Relaxed point defects in SbIn3Rh4Ir2S4 (P2)

Each is one defect in a periodic cell, named by the atoms that it adds and removes. Nearby atoms may have rearranged, and its site needn't be the most stable one. Unless it was free, the lattice is the bulk crystal's, which may come from another functional.

One Ir vacancy (In12Ir7Rh16S16Sb4, charge -1), relaxed in r2SCAN:
55
Lattice="-6.5023 0 9.1092 3.2623 -5.6418 9.1132 3.2623 5.6418 9.1132" pbc="T T T"
S -0.007 0.083 2.917
Ir -0.715 -1.414 4.509
Sb -3.206 0.007 4.581
In 0.05 0.057 6.817
S -3.247 0.002 7.441
S 1.634 -2.792 7.518
S 1.668 2.801 7.517
Sb 3.217 -5.612 9.109
Rh 0.728 -4.143 9.134
Rh 3.265 -2.998 9.14
In -1.606 -2.79 9.123
Rh -1.641 -0.078 9.066
Rh 0.704 1.492 9.134
Ir 0.964 -1.303 9.158
Rh 3.255 2.615 9.175
Sb 3.264 0.015 9.442
S -0.08 0.048 10.72
In -3.241 0.008 11.357
In 1.615 2.848 11.395
In 1.706 -2.653 11.476
S -1.522 -2.816 12.086
S 3.148 -0.227 12.063
S -1.61 2.836 12.059
Rh 4.83 -0.055 13.621
Rh -4.851 0.085 13.595
Rh 2.296 1.296 13.608
Rh -2.267 -4.304 13.678
Rh 2.408 -4.167 13.664
In 4.866 -2.833 13.667
Rh 0.102 -2.483 13.683
Ir -2.533 -1.486 13.669
Sb 0.009 0.056 13.721
Rh -2.291 1.334 13.678
In 4.873 2.751 13.671
Rh 0.024 2.995 13.69
Ir -2.514 4.17 13.716
S 1.725 2.809 15.241
S 1.783 -2.601 15.269
S -3.291 -0.01 15.268
In 3.156 -0.158 15.833
In -1.618 -2.75 15.932
In -1.658 2.814 15.96
S -0.009 0.066 16.618
In 1.626 -2.788 18.016
Rh -0.701 -4.145 18.122
Ir -0.936 -1.307 18.232
Ir 4.212 -1.318 18.22
Rh 1.645 -0.063 18.2
Rh -0.684 1.521 18.225
Ir -0.981 4.339 18.184
S -1.553 -2.861 19.817
S 3.242 0.031 19.831
S -1.591 2.845 19.859
In 0.03 -0.026 20.514
S -0.069 0.024 24.362

One Ir vacancy (In12Ir7Rh16S16Sb4, charge -3), relaxed in r2SCAN:
55
Lattice="-6.5023 0 9.1092 3.2623 -5.6418 9.1132 3.2623 5.6418 9.1132" pbc="T T T"
S 0.004 0.086 2.937
Ir -0.704 -1.433 4.521
Sb -3.181 0.059 4.62
In 0.048 0.048 6.801
S 1.628 -2.812 7.531
S -3.241 0.017 7.461
S 1.669 2.809 7.518
Rh 3.268 -2.985 9.149
In -1.596 -2.794 9.121
Rh -1.638 -0.089 9.085
Rh 0.696 1.501 9.124
Sb 3.212 -5.605 9.152
Rh 0.736 -4.14 9.182
Ir 0.976 -1.294 9.153
Rh 3.255 2.604 9.172
Sb 3.268 0.012 9.433
S -0.062 0.051 10.72
In -3.24 0.009 11.362
In 1.632 2.845 11.403
In 1.703 -2.658 11.508
S -1.555 -2.811 12.081
S 3.137 -0.247 12.067
S -1.608 2.855 12.058
Rh 4.831 -0.05 13.614
Rh -4.828 0.109 13.587
Rh 2.264 1.271 13.59
In 4.873 2.738 13.634
Rh 2.475 -4.127 13.657
In 4.814 -2.779 13.672
Rh 0.057 -2.515 13.7
Ir -2.562 -1.486 13.676
Sb 0.032 0.023 13.695
Rh -2.256 1.322 13.661
Rh 0.024 3.022 13.683
Ir -2.53 4.14 13.739
S 1.714 2.793 15.239
S 1.76 -2.611 15.268
S -3.278 0.012 15.265
In 3.16 -0.207 15.794
In -1.637 -2.779 15.922
In -1.644 2.824 15.952
S 0.012 0.067 16.601
In 1.621 -2.792 17.991
Rh -0.71 -4.143 18.135
Ir -0.93 -1.302 18.209
Ir 4.208 -1.314 18.224
Rh 1.65 -0.063 18.197
Rh -0.674 1.525 18.198
Ir -0.981 4.344 18.19
S -1.546 -2.836 19.82
S -1.588 2.84 19.841
S 3.23 0.016 19.851
In 0.018 0.001 20.517
Rh 0.971 1.325 22.774
S -0.072 0.015 24.361

One Ir vacancy (In12Ir7Rh16S16Sb4, charge -2, atomic moments summing to 0.9 μB), relaxed in r2SCAN:
55
Lattice="-6.5023 0 9.1092 3.2623 -5.6418 9.1132 3.2623 5.6418 9.1132" pbc="T T T"
S -0.001 0.082 2.926
Ir -0.71 -1.422 4.519
Sb -3.194 0.037 4.607
In 0.053 0.048 6.811
S 1.633 -2.805 7.525
S -3.244 0.01 7.452
S 1.669 2.804 7.519
Sb 3.215 -5.609 9.131
Rh 3.268 -2.99 9.147
In -1.599 -2.794 9.117
Rh -1.64 -0.086 9.076
Rh 0.698 1.496 9.129
Rh 0.735 -4.142 9.163
Ir 0.971 -1.298 9.154
Rh 3.254 2.61 9.176
Sb 3.266 0.013 9.438
S -0.071 0.047 10.72
In -3.241 0.011 11.358
In 1.624 2.844 11.4
In 1.699 -2.663 11.488
S -1.542 -2.812 12.083
S 3.139 -0.242 12.063
S -1.608 2.85 12.059
Rh 4.828 -0.052 13.616
Rh -4.837 0.099 13.59
Rh 2.281 1.28 13.597
Rh -2.281 -4.311 13.668
Rh 2.442 -4.149 13.662
In 4.838 -2.805 13.67
Rh 0.079 -2.503 13.688
Ir -2.547 -1.485 13.676
Sb 0.021 0.039 13.7
Rh -2.27 1.328 13.665
In 4.873 2.746 13.652
Rh 0.023 3.015 13.688
Ir -2.526 4.153 13.73
S 1.719 2.799 15.239
S 1.771 -2.606 15.267
S -3.282 0.006 15.265
In 3.158 -0.184 15.816
In -1.63 -2.765 15.928
In -1.65 2.82 15.956
S 0.002 0.067 16.61
In 1.625 -2.789 18.002
Rh -0.703 -4.142 18.126
Ir -0.931 -1.303 18.222
Ir 4.21 -1.316 18.222
Rh 1.648 -0.06 18.2
Rh -0.681 1.524 18.21
Ir -0.982 4.344 18.188
S -1.547 -2.849 19.819
S 3.236 0.022 19.843
S -1.588 2.844 19.85
In 0.023 -0.012 20.517
S -0.073 0.021 24.361

One In vacancy (In11Ir8Rh16S16Sb4, charge -1), relaxed in r2SCAN:
55
Lattice="-6.5023 0 9.1092 3.2623 -5.6418 9.1132 3.2623 5.6418 9.1132" pbc="T T T"
S 0.043 0.026 2.925
In 1.626 -2.776 4.546
Ir -0.954 -1.315 4.527
Rh 1.627 -0.057 4.564
In -0.014 0.065 6.834
S 1.604 -2.82 7.526
S -3.197 0.043 7.459
S 1.589 2.835 7.511
Ir 0.959 -1.301 9.146
Rh -1.625 -0.136 9.081
Sb 3.239 -0.006 9.125
Rh 0.726 1.488 9.137
Ir 1.044 4.348 9.149
Rh 0.75 -4.174 9.167
Rh 3.244 -2.952 9.152
S -0.063 0.057 10.721
In 1.625 -2.802 11.389
In -3.206 0.079 11.362
In 1.594 2.844 11.381
S -1.641 -2.811 12.046
S 3.281 0.022 12.031
S -1.611 2.83 12.045
Rh 2.56 -4.144 13.622
Rh 0.021 -3.052 13.647
Ir 2.302 -1.329 13.644
Rh 2.563 1.495 13.608
Rh -2.535 -4.148 13.682
In 4.887 -2.776 13.674
Ir -2.286 -1.31 13.685
Rh 4.886 -0.057 13.657
Sb 0.004 -0.003 13.688
Rh -2.537 1.505 13.691
Rh 0.01 2.604 13.696
Ir -2.281 4.323 13.69
Sb 0.007 5.629 13.678
S 1.642 -2.837 15.286
S -3.27 0.027 15.29
S 1.692 2.806 15.273
In -1.561 -2.79 15.937
In -1.613 2.828 15.941
In 3.257 -0.047 15.964
S 0.065 -0.03 16.614
Rh -0.8 -4.205 18.136
Sb -3.199 -5.601 18.223
Ir -0.984 -1.316 18.195
Rh 1.637 0.019 18.24
Rh -0.74 1.452 18.156
Rh -3.242 2.588 18.205
In 1.631 2.811 18.222
Ir -0.922 4.296 18.172
S -1.547 -2.846 19.809
S 3.232 -0.04 19.847
S -1.596 2.819 19.8
In 0.034 -0.043 20.48
S -0.02 0.043 24.394

One In vacancy (In11Ir8Rh16S16Sb4, charge -3), relaxed in r2SCAN:
55
Lattice="-6.5023 0 9.1092 3.2623 -5.6418 9.1132 3.2623 5.6418 9.1132" pbc="T T T"
S 0.157 0.022 2.943
Ir -0.927 -1.313 4.504
Rh 1.626 -0.03 4.709
In 0.009 0.033 6.832
S -3.233 0.042 7.376
S 1.655 -2.781 7.53
S 1.646 2.822 7.532
Rh -1.618 -0.041 8.95
Rh 0.697 -4.124 9.122
In -1.635 -2.738 9.113
Rh 3.265 -3.042 9.176
Ir 0.949 -1.302 9.176
Sb -6.444 -0.003 9.168
Sb 3.254 -0.008 9.166
Rh 0.706 1.507 9.181
S -0.154 0.029 10.718
In 1.635 -2.8 11.386
In 1.65 2.842 11.392
S -1.698 -2.704 12.057
S 3.282 0.025 12.051
S -1.674 2.732 12.076
Rh -2.553 -4.144 13.643
Rh 2.559 -4.142 13.569
Rh -0.009 -3.035 13.608
In -4.863 -2.738 13.647
Sb -0.05 -0.001 13.65
Rh 2.588 1.509 13.625
Rh 0.02 2.607 13.649
Ir 2.275 -1.304 13.654
Rh 4.885 -0.081 13.67
Ir -2.297 -1.336 13.825
Rh -2.518 1.482 13.824
S 1.622 -2.852 15.239
S 1.662 2.825 15.254
S -3.261 0.017 15.389
In -1.6 -2.804 15.944
In 3.277 0.015 15.943
In -1.623 2.838 15.942
S 0.028 0.029 16.621
Rh -0.708 -4.147 18.048
Ir -0.911 4.311 18.059
In 1.623 -2.8 18.246
Ir -0.933 -1.328 18.239
Rh 1.651 -0.073 18.22
Rh -0.674 1.495 18.222
Ir 4.274 -1.287 18.252
Rh -3.221 2.602 18.267
S -1.521 -2.925 19.825
S 3.254 0.041 19.835
S -1.526 2.923 19.81
In 0.023 0.013 20.496
In -1.601 -2.808 22.764
Ir 0.972 -1.321 22.762
Sb 3.272 -0.007 22.755
S 0.006 0.032 24.374

One Sb vacancy (In12Ir8Rh16S16Sb3, charge -3), relaxed in r2SCAN:
55
Lattice="-6.5023 0 9.1092 3.2623 -5.6418 9.1132 3.2623 5.6418 9.1132" pbc="T T T"
S 0.02 0.05 2.934
In 1.629 -2.772 4.552
Ir -0.954 -1.303 4.554
Rh 1.617 -0.056 4.588
In 0.006 0.009 6.84
S 1.658 -2.838 7.511
S -3.306 0.038 7.501
S 1.666 2.87 7.494
Rh -1.623 0.042 9.035
Rh 0.829 -4.227 9.124
Rh 3.237 -2.634 9.149
Ir 0.717 -1.452 9.104
Ir -3.994 -1.427 9.092
Rh 0.889 1.37 9.098
Ir 0.72 4.16 9.115
S -0.038 0.017 10.702
In 1.665 -2.858 11.372
In -3.321 0.024 11.363
In 1.693 2.91 11.353
S -1.608 -2.823 12.046
S 3.26 0.053 12.028
S -1.594 2.781 12.055
Ir 2.301 -1.312 13.636
Rh 2.569 1.506 13.634
Rh -2.551 -4.156 13.676
Rh 2.578 -4.142 13.677
Rh 0.011 -3.054 13.669
In 4.891 -2.775 13.66
Ir -2.284 -1.316 13.665
Sb -0.002 -0.006 13.686
Rh -2.543 1.493 13.704
Rh 0.015 2.592 13.696
Sb -0.005 5.63 13.674
S 1.632 -2.797 15.284
S -3.249 0.009 15.298
S 1.657 2.809 15.293
In -1.667 -2.867 15.977
In 3.357 -0.001 15.962
In -1.649 2.895 15.966
S 0.04 0.033 16.625
Rh -0.729 -4.168 18.226
In 1.633 -2.814 18.209
Ir -0.81 -1.382 18.223
Rh 1.663 0.044 18.238
Rh -3.211 2.748 18.192
In 1.642 2.817 18.224
Sb -3.219 0.039 18.251
Rh -0.757 1.436 18.262
S -1.636 -2.847 19.842
S 3.314 0 19.818
S -1.625 2.885 19.826
In 0.043 0.029 20.481
Ir 0.963 -1.313 22.745
Rh -1.612 -0.064 22.746
S -0.018 0.009 24.393

One interstitial Rh atom (In12Ir8Rh17S16Sb4, charge +1), relaxed in r2SCAN:
57
Lattice="-6.5023 0 9.1092 3.2623 -5.6418 9.1132 3.2623 5.6418 9.1132" pbc="T T T"
S 0.036 0.026 2.933
Rh 1.629 -0.067 4.584
Sb -3.23 -0.009 4.65
In 0.02 0.029 6.83
S 1.485 -2.848 7.463
S -3.245 -0.002 7.478
S 1.631 2.83 7.496
Rh 3.197 -3.169 8.971
Sb 3.234 0.034 9.04
Rh -3.94 1.451 9.043
In -1.639 -2.8 9.133
Ir 0.962 -1.331 9.123
Rh -1.605 -0.064 9.063
Rh 0.73 1.49 9.131
Ir 0.966 4.327 9.137
Rh 0.688 -4.173 9.165
S -0.024 0.028 10.727
In 1.517 -2.797 11.403
In -3.237 -0.052 11.369
Rh -3.447 2.686 11.399
In 1.717 2.814 11.391
S -1.598 -2.836 12.067
S 3.29 0.002 12.059
S -1.311 2.883 12.131
Rh 2.562 -4.166 13.642
In -4.852 -2.794 13.648
Rh 2.578 1.482 13.634
Ir 2.332 4.299 13.637
Rh -2.515 -4.178 13.682
Rh 0.02 -3.046 13.707
Ir -2.298 -1.345 13.686
Ir 2.312 -1.324 13.686
Rh 4.882 -0.026 13.724
Rh -2.452 1.47 13.687
Ir -2.256 4.302 13.674
In 4.876 -2.78 13.777
Sb 0.005 -0.055 13.771
Rh 0.115 2.537 13.867
S 1.663 -2.852 15.295
S -3.245 0.027 15.265
S 1.832 2.818 15.341
In -1.621 -2.876 15.948
In 3.277 -0.013 15.961
In -1.607 2.808 15.964
S 0.01 -0.031 16.624
In 1.641 -2.812 18.18
Ir -0.938 -1.405 18.225
Rh 1.637 -0.072 18.2
Rh -0.72 1.424 18.217
Rh -3.232 2.645 18.202
Ir -0.886 4.26 18.201
Sb -3.201 5.571 18.24
S -1.604 2.783 19.831
S -2.191 -2.435 19.863
S 3.227 -0.008 19.855
In 0.041 0.026 20.51
S 0.02 -0.011 24.398

One interstitial Rh atom (In12Ir8Rh17S16Sb4, charge +3), relaxed in r2SCAN:
57
Lattice="-6.5023 0 9.1092 3.2623 -5.6418 9.1132 3.2623 5.6418 9.1132" pbc="T T T"
S 0.302 -0.031 3.04
Rh -0.609 1.499 4.546
Ir -0.899 -1.3 4.626
Sb -3.287 -0.007 4.757
In 0.031 0.046 6.903
S 1.566 -2.781 7.522
S -3.202 0.042 7.541
S 1.613 2.815 7.542
Rh 3.244 -3.016 9.061
In -1.649 -2.772 9.117
Rh -1.606 -0.055 9.15
Rh 0.741 -4.162 9.172
Ir 0.967 -1.318 9.202
Sb 3.229 0.008 9.239
Rh 0.734 1.502 9.204
Ir 1.07 4.341 9.194
S -0.019 0.031 10.779
In 1.675 -2.726 11.435
In -3.173 0.018 11.404
In 1.665 2.822 11.446
Rh 1.349 -5.481 11.643
S -1.571 -2.875 12.078
S 3.306 0.052 12.094
S -1.566 2.835 12.078
Sb 0.01 0 13.611
Rh -2.496 -4.177 13.723
In -4.832 -2.774 13.723
Ir -2.269 -1.346 13.659
Ir 2.312 -1.293 13.682
Rh 4.879 -0.036 13.742
Rh -2.485 1.469 13.679
Rh 2.585 1.52 13.654
Rh 0.048 2.603 13.733
Ir -2.288 4.296 13.699
Rh 0.042 -3.006 13.767
Rh -4.78 -0.041 13.89
S 1.716 -2.827 15.3
S 1.686 2.81 15.324
S -3.083 0.011 15.354
In -1.602 -2.826 15.962
In 3.254 0.037 15.961
In -1.613 2.828 15.957
S -0.255 0.038 16.536
Rh 1.436 -0.05 18.026
Rh -0.706 -4.151 18.23
In 1.633 -2.815 18.19
Rh -0.76 1.465 18.247
Rh -3.224 2.606 18.227
Ir -0.932 4.301 18.194
Ir -0.99 -1.328 18.257
S 2.904 -0.033 19.552
S -1.666 -2.861 19.859
S -1.62 2.866 19.867
In -0.092 0.006 20.556
In -1.559 -2.762 22.81
S 0.007 0.005 24.415
Sb 0.078 0.03 27.144

One interstitial Rh atom (In12Ir8Rh17S16Sb4, charge -1), relaxed in r2SCAN:
57
Lattice="-6.5023 0 9.1092 3.2623 -5.6418 9.1132 3.2623 5.6418 9.1132" pbc="T T T"
S 0.132 -0.635 2.888
Rh 1.589 -0.055 4.544
In 1.614 -2.797 4.615
In -0.063 0.079 6.808
S 1.578 -2.749 7.436
S -3.266 0.103 7.465
S 1.632 2.868 7.495
Rh 0.683 -4.124 9.049
Rh 3.202 -3.044 8.972
Sb 3.246 -5.606 9.068
In -1.649 -2.755 9.06
Ir 0.899 -1.306 9.102
Rh -1.655 -0.018 9.099
Sb 3.21 -0.009 9.081
Rh 0.711 1.504 9.1
S -0.042 0.047 10.705
Rh 3.914 -4.247 11.308
In 1.624 -2.788 11.358
In -3.219 0.008 11.378
In 1.561 2.786 11.385
S -1.63 -2.785 12.044
S 3.237 0.031 12.043
S -1.633 2.809 12.063
Rh 4.867 -0.039 13.637
Rh 2.523 1.512 13.627
Sb -0.01 -5.586 13.687
Rh -2.531 -4.137 13.672
Rh 2.564 -4.093 13.665
Rh -0.008 -2.981 13.672
In 4.87 -2.751 13.734
Ir -2.299 -1.292 13.673
Ir 2.289 -1.313 13.686
Rh -2.559 1.511 13.725
Rh -0.029 2.585 13.683
Sb -0.002 -0.001 13.758
Ir 2.19 4.33 13.766
S 1.61 -2.84 15.289
S -3.316 0.03 15.292
S 1.577 2.762 15.331
In -1.674 -2.781 15.937
In 3.26 0.027 15.93
In -1.643 2.854 15.929
S 0.028 0.064 16.542
Ir -0.999 -1.267 18.122
Ir -0.942 4.324 18.124
Rh -0.738 -4.125 18.226
In 1.634 -2.754 18.171
Ir 4.233 -1.281 18.25
Rh 1.62 -0.036 18.204
Rh -0.706 1.51 18.159
Rh -3.238 2.608 18.221
S 3.24 0.08 19.812
S -1.584 2.833 19.788
S -1.124 -2.618 19.926
In 0.029 0.108 20.474
Ir 0.98 -1.302 22.767
S -0.026 0.027 24.356

One interstitial Rh atom (In12Ir8Rh17S16Sb4, charge -3), relaxed in r2SCAN:
57
Lattice="-6.5023 0 9.1092 3.2623 -5.6418 9.1132 3.2623 5.6418 9.1132" pbc="T T T"
Sb -0.02 0.032 0.104
S 0.144 -0.081 2.869
In 1.622 -2.815 4.576
Rh 1.64 -0.187 4.83
In -0.038 -0.018 6.835
S 1.465 -2.82 7.428
S -3.293 0.099 7.473
S 1.627 2.856 7.536
In -1.632 -2.778 9.044
Rh -1.611 -0.024 9.029
Ir 0.939 -1.323 9.144
Rh 0.709 1.51 9.13
Rh 0.708 -4.152 9.159
S -0.024 0.051 10.718
In -2.921 -0.298 11.328
In 1.653 -2.778 11.367
In 1.632 2.834 11.376
Rh -4.656 1.469 11.903
S -1.569 -2.839 12.073
S 3.317 -0.032 12.055
S -1.66 2.791 12.08
Rh 2.638 -4.152 13.506
Rh 2.528 1.481 13.573
Ir 2.292 4.326 13.627
Rh -2.506 -4.149 13.695
Rh 0.071 -3.068 13.682
Ir -2.221 -1.34 13.713
Ir 2.355 -1.341 13.711
Rh 4.894 0.025 13.721
Rh 0.003 2.607 13.674
Sb 0.022 5.613 13.688
Sb 0.056 0.004 13.788
Rh -2.554 1.508 13.781
In 4.897 -2.638 14.002
S 1.715 -2.929 15.272
S 1.65 2.796 15.264
S -3.153 -0.007 15.374
In -1.541 -2.886 15.948
In 3.262 0.05 15.951
In -1.579 2.827 15.956
S 0.004 0.107 16.549
Rh -3.287 -2.984 17.998
Ir -0.903 -1.311 18.131
Sb -3.261 0.015 18.114
Ir -0.908 4.303 18.149
Rh 1.644 -0.028 18.167
Rh -3.239 2.621 18.213
Rh -0.78 -4.182 18.274
In 1.579 -2.781 18.257
Ir 4.177 -1.305 18.25
Rh -0.693 1.482 18.266
S -1.913 -2.517 19.744
S 3.188 0.025 19.846
S -1.626 2.885 19.847
In 0.027 0.023 20.499
Ir 0.963 -1.312 22.796
S 0.038 0.042 24.427

One interstitial Rh atom (In12Ir8Rh17S16Sb4, charge -2, atomic moments summing to 1 μB), relaxed in r2SCAN:
57
Lattice="-6.5023 0 9.1092 3.2623 -5.6418 9.1132 3.2623 5.6418 9.1132" pbc="T T T"
Sb -0.015 0.024 0.077
S 0.11 -0.026 2.888
In 1.623 -2.825 4.581
Rh 1.64 -0.202 4.792
In -0.033 -0.023 6.83
S 1.478 -2.827 7.431
S -3.295 0.101 7.475
S 1.63 2.857 7.534
In -1.628 -2.776 9.035
Rh -1.618 -0.024 9.03
Ir 0.942 -1.319 9.135
Rh 0.706 1.511 9.123
Rh 0.709 -4.153 9.165
S -0.024 0.05 10.708
In -2.928 -0.304 11.325
In 1.649 -2.771 11.371
In 1.629 2.835 11.378
Rh -4.644 1.48 11.905
S -1.565 -2.841 12.066
S 3.312 -0.015 12.056
S -1.663 2.781 12.081
Rh 2.636 -4.141 13.541
Rh 2.529 1.494 13.579
Ir 2.291 4.327 13.625
Rh -2.501 -4.15 13.687
Rh 0.07 -3.065 13.685
Ir -2.216 -1.334 13.709
Ir 2.339 -1.321 13.705
Rh 4.894 0.027 13.72
Rh -0.002 2.594 13.675
Sb 0.023 5.615 13.69
Sb 0.05 0.005 13.782
Rh -2.56 1.5 13.792
In 4.896 -2.627 14.006
S 1.705 -2.899 15.279
S 1.644 2.805 15.266
S -3.185 -0.024 15.361
In -1.542 -2.889 15.95
In 3.266 0.058 15.955
In -1.583 2.837 15.951
S 0.035 0.082 16.559
Rh -3.278 -3.005 18.01
Ir -0.913 -1.312 18.136
Sb -3.262 0.01 18.128
Rh 1.647 -0.04 18.185
Rh -0.687 1.485 18.226
Rh -3.234 2.611 18.213
Ir -0.925 4.308 18.153
Rh -0.769 -4.183 18.286
In 1.581 -2.783 18.266
Ir 4.199 -1.303 18.256
S -1.92 -2.509 19.757
S -1.611 2.847 19.829
S 3.203 0.02 19.853
In 0.029 0.013 20.496
Ir 0.971 -1.318 22.794
S 0.041 0.042 24.418

One interstitial Ir atom (In12Ir9Rh16S16Sb4, charge +1), relaxed in r2SCAN:
57
Lattice="-6.5023 0 9.1092 3.2623 -5.6418 9.1132 3.2623 5.6418 9.1132" pbc="T T T"
S 0.041 0.02 2.935
Rh 1.624 -0.076 4.597
Sb -3.231 -0.004 4.654
In 0.011 0.024 6.831
S 1.486 -2.852 7.465
S -3.249 -0.005 7.466
S 1.633 2.831 7.496
Rh 3.204 -3.167 8.972
Sb 3.231 0.032 9.033
Rh -3.917 1.457 9.044
In -1.636 -2.796 9.129
Ir 0.959 -1.336 9.124
Rh -1.604 -0.062 9.053
Rh 0.735 1.485 9.129
Ir 0.967 4.325 9.141
Rh 0.693 -4.175 9.17
S -0.029 0.03 10.724
In 1.505 -2.8 11.406
In -3.245 -0.054 11.368
Ir -3.443 2.689 11.395
In 1.733 2.806 11.387
S -1.598 -2.836 12.067
S 3.289 0 12.058
S -1.299 2.888 12.135
Rh 2.556 -4.174 13.639
Rh 2.572 1.477 13.634
Ir 2.329 4.291 13.636
Rh -2.518 -4.176 13.681
Rh 0.018 -3.039 13.711
In -4.855 -2.799 13.653
Ir -2.296 -1.343 13.685
Ir 2.317 -1.329 13.686
Rh 4.879 -0.016 13.731
Rh -2.472 1.478 13.682
Ir -2.269 4.306 13.665
In 4.86 -2.778 13.777
Sb 0.011 -0.058 13.769
Rh 0.105 2.532 13.882
S 1.666 -2.856 15.295
S -3.241 0.028 15.266
S 1.834 2.813 15.343
In -1.614 -2.887 15.951
In 3.279 -0.014 15.963
In -1.61 2.815 15.965
S 0.009 -0.031 16.623
In 1.655 -2.809 18.166
Ir -0.932 -1.402 18.225
Rh 1.639 -0.07 18.195
Rh -0.716 1.428 18.218
Rh -3.228 2.644 18.199
Ir -0.884 4.263 18.203
Sb -3.2 5.574 18.244
S -1.602 2.785 19.83
S -2.205 -2.416 19.869
S 3.225 -0.012 19.856
In 0.038 0.036 20.508
S 0.019 -0.009 24.397

One interstitial Ir atom (In12Ir9Rh16S16Sb4, charge +3), relaxed in r2SCAN:
57
Lattice="-6.5023 0 9.1092 3.2623 -5.6418 9.1132 3.2623 5.6418 9.1132" pbc="T T T"
S 0.012 -0.022 2.931
Rh -0.947 1.319 4.547
Rh 1.597 0.031 4.552
In 0.005 -0.065 6.827
S -3.364 0.007 7.431
S 1.682 2.914 7.439
S 1.585 -2.839 7.489
Rh -1.753 -0.086 9.034
Rh 0.648 1.554 8.962
Rh 0.711 -4.173 9.134
Ir 1.036 -1.317 9.139
Rh 3.223 2.596 9.117
Ir 0.972 4.324 9.129
In -1.627 -2.797 9.16
S -0.148 0.166 10.466
In 1.732 -3.114 11.363
In -3.312 -0.004 11.392
In 1.638 2.839 11.377
Ir 1.279 -0.562 11.898
S -1.561 -2.768 12.108
S 3.448 0.124 12.068
S -1.596 2.811 12.053
Rh -2.267 -4.226 13.69
Rh 0.12 -2.467 13.66
Ir -2.498 -1.414 13.681
Rh 2.323 1.304 13.67
Rh -2.395 1.416 13.72
In -4.771 2.771 13.651
Rh 0.029 2.915 13.729
Ir 2.51 4.156 13.651
Sb 0.02 5.596 13.661
Ir 2.719 -1.519 13.886
Sb -0.132 0.128 13.955
S 1.687 -2.885 15.311
S -3.318 0.012 15.288
S 1.684 2.801 15.311
In -1.6 -2.793 15.924
In 3.303 0.056 15.994
In -1.641 2.855 15.968
S 0.032 0.062 16.657
Sb -3.227 0.018 18.048
Rh -0.746 -4.185 18.19
Rh -3.25 -3.058 18.159
In 1.572 -2.769 18.194
Ir -0.96 -1.342 18.175
Rh 1.647 -0.073 18.232
Sb 6.505 -0.013 18.214
Rh -0.71 1.499 18.237
Ir -0.992 4.308 18.221
S -1.64 -2.823 19.813
S 3.235 -0.007 19.856
S -1.648 2.808 19.852
In 0.061 0.019 20.494
Ir 0.849 -1.386 22.781
Rh -1.52 0.047 22.816
In -1.594 2.798 22.763
S 0.094 0.027 24.421

One interstitial Ir atom (In12Ir9Rh16S16Sb4, charge -1), relaxed in r2SCAN:
57
Lattice="-6.5023 0 9.1092 3.2623 -5.6418 9.1132 3.2623 5.6418 9.1132" pbc="T T T"
S 0.138 -0.661 2.877
Rh 1.593 -0.042 4.523
In 1.622 -2.794 4.619
Ir -1.068 -1.299 4.649
In -0.064 0.093 6.805
S 1.566 -2.739 7.422
S -3.274 0.11 7.46
S 1.64 2.864 7.499
Rh 3.191 -3.056 8.951
In -1.651 -2.755 9.049
Ir 0.89 -1.309 9.106
Rh -1.66 -0.012 9.095
Sb 3.207 -0.017 9.112
Rh 0.713 1.499 9.099
S -0.049 0.046 10.704
Ir 3.9 -4.249 11.302
In 1.616 -2.784 11.357
In -3.211 -0.001 11.374
In 1.549 2.782 11.384
S -1.622 -2.781 12.043
S 3.231 0.037 12.05
S -1.626 2.8 12.064
Rh 4.869 -0.034 13.636
Rh 2.528 1.526 13.631
Sb -0.009 -5.579 13.676
Rh -2.524 -4.139 13.665
Rh 2.584 -4.069 13.676
Rh -0.003 -2.974 13.673
Ir -2.306 -1.293 13.672
Ir 2.289 -1.303 13.697
Rh -2.554 1.507 13.733
Rh -0.023 2.582 13.688
In 4.882 -2.739 13.757
Sb -0.005 -0.003 13.774
S 1.606 -2.832 15.303
S -3.326 0.026 15.294
S 1.581 2.777 15.333
In -1.683 -2.785 15.938
In 3.259 0.032 15.928
In -1.641 2.849 15.929
S 0.009 0.048 16.547
Ir -1.004 -1.283 18.142
Rh 3.94 1.516 18.148
Ir -0.94 4.319 18.115
Rh -0.749 -4.135 18.24
In 1.633 -2.759 18.162
Ir 4.229 -1.283 18.247
Rh 1.614 -0.044 18.195
Rh -0.702 1.504 18.159
Rh -3.235 2.602 18.228
S 3.236 0.085 19.802
S -1.575 2.832 19.786
S -1.093 -2.629 19.951
In 0.03 0.116 20.472
Ir 0.986 -1.304 22.759
S -0.019 0.025 24.348
Sb 0.005 0.032 27.278

One interstitial Ir atom (In12Ir9Rh16S16Sb4, charge -3), relaxed in r2SCAN:
57
Lattice="-6.5023 0 9.1092 3.2623 -5.6418 9.1132 3.2623 5.6418 9.1132" pbc="T T T"
S 0.11 -0.088 2.812
Ir -0.948 -1.307 4.505
In 1.63 -2.808 4.572
Sb -3.22 -0.027 4.579
Rh 1.675 -0.183 4.865
In -0.041 -0.01 6.832
S 1.475 -2.814 7.428
S -3.301 0.095 7.474
S 1.618 2.847 7.528
Rh -1.62 -0.028 9.021
Ir 0.933 -1.32 9.141
Rh 0.699 1.51 9.131
Rh 3.255 2.622 9.091
Sb 3.228 -5.603 9.193
Rh 0.714 -4.154 9.155
Rh -4.058 1.426 9.179
S -0.034 0.052 10.715
In -2.914 -0.322 11.32
In 1.632 -2.774 11.363
In 1.631 2.832 11.373
Ir -4.689 1.431 11.91
S -1.561 -2.843 12.07
S 3.318 -0.03 12.054
S -1.632 2.812 12.081
Rh 2.637 -4.148 13.485
Rh 2.531 1.485 13.568
Rh -2.493 -4.149 13.698
Rh 0.077 -3.065 13.689
Ir -2.205 -1.344 13.712
Ir 2.357 -1.338 13.708
Rh 4.9 0.034 13.719
Rh -2.566 1.518 13.746
Rh 0.008 2.614 13.695
Sb 0.065 0.009 13.801
In 4.899 -2.617 14.005
S 1.73 -2.931 15.272
S 1.671 2.799 15.268
S -3.105 0.008 15.381
In 3.254 0.06 15.947
In -1.534 -2.887 15.959
In -1.582 2.813 15.955
S -0.023 0.099 16.563
Rh -3.278 -2.961 18.003
Sb -3.262 0.015 18.131
In 1.623 2.854 18.142
Ir -0.91 4.288 18.14
Ir -0.895 -1.337 18.155
Ir 4.168 -1.308 18.236
Rh 1.635 -0.019 18.16
In 1.567 -2.784 18.252
Rh -0.712 1.468 18.294
S -1.934 -2.502 19.786
S 3.186 0.018 19.839
S -1.642 2.898 19.852
In 0.032 0.027 20.506
Ir 0.975 -1.309 22.799
S 0.039 0.048 24.425
